Sr3Bi2Se4Te2 (R-3m)

Sr3Bi2Se4Te2 was modelled from Sr3Bi2S4Te2 (R-3m; itself a constructed crystal) by replacing S by Se.

Method
Our DFT code relaxed the cell in r2SCAN+D3(BJ), with our DFT code's soft PAW datasets, plane waves to 500 eV, Gaussian smearing of 0.02 eV. That geometry also served for the hybrid DD-RSH-CAM+SOC (our DFT code). A copy was also relaxed with the hybrid HSE06+D3(BJ) (our DFT code) and rVV10 (our DFT code).

Computing times, on virtual CPUs of a shared AMD EPYC server
Method | k-points | One run
r2SCAN+D3(BJ) (our DFT code) | 7×7×7 | 91 s on 2 CPUs
rVV10 (our DFT code) | 7×7×7 | 94 s on 1 CPU
HLE17 (VASP) | 7×7×7 | not given
r2SCAN+D4 (our DFT code) | 7×7×7 | 70 s on 1 CPU
DD-RSH-CAM+SOC (our DFT code) | 4×4×4 | 3.5 min on 16 CPUs
HSE06+D3(BJ) (our DFT code) | 4×4×4 | 60 s on 4 CPUs
One run is the wall time to compute the 11-atom cell from scratch, at fixed geometry with those k-points, plus any analysis of its bands, orbitals and charges, which differs between methods. One run of DD-RSH-CAM+SOC (our DFT code) leaves out the run for its permittivity. Semilocal runs correct the energies, forces and stresses of HSE06+D3(BJ) (our DFT code) for a coarse k-mesh, and a single run's time leaves them out.

HSE06+D3(BJ) (our DFT code): In tests on layered crystals, this functional made a layer's own lattice about 1% too small, and put the layers about 3% too close. DD-RSH-CAM is a range-separated dielectric-dependent hybrid on PBE, with full exact exchange at short range and a share 1/ε∞ at long range. Its range is here the published mean, and isn't fitted. By the cell's electronic permittivity in r2SCAN, 1/ε∞ is 11.0%. The HSE06+D3(BJ) k-mesh is coarse, which can put its gap about 0.05 eV off.

Structure
The crystal is trigonal, R-3m (No. 166, hexagonal axes), with a = 4.367 Å, c = 63.272 Å. Its sites are Se 6c (0, 0, 0.0857), 6c (0, 0, 0.3620); Sr 3a (0, 0, 0), 6c (0, 0, 0.2760); Te 6c (0, 0, 0.1910); Bi 6c (0, 0, 0.4486). Sr has 6 Se at 3.09 to 3.11 Å; Bi has 3 Se at 3.14 and 3 Te at 3.05 Å.

Properties
Property | r2SCAN+D3(BJ) | HSE06+D3(BJ) | rVV10 | DD-RSH-CAM+SOC
Band gap (eV) | 1.06 | 1.07 | 0.65 | 0.55
Formation energy (eV/atom) | −1.455 | −1.429 | −1.274 | n/a
Volume per atom (Å³) | 31.67 | 29.96 | 32.60 | n/a
Bulk modulus (GPa) | 35 | 46 | 38 | n/a
Harmonic-mean electron mass (m_e) | 0.208 | 0.190 | 0.159 | n/a
Harmonic-mean hole mass (m_e) | 0.72 | 0.54 | 0.62 | n/a
Shear modulus (GPa) | 23 | 29 | 22 | n/a

In r2SCAN+D3(BJ) the gap is direct; the conduction edge is mainly Bi p.

Stability
At 0 K, rVV10 finds no imaginary vibration at the zone centre.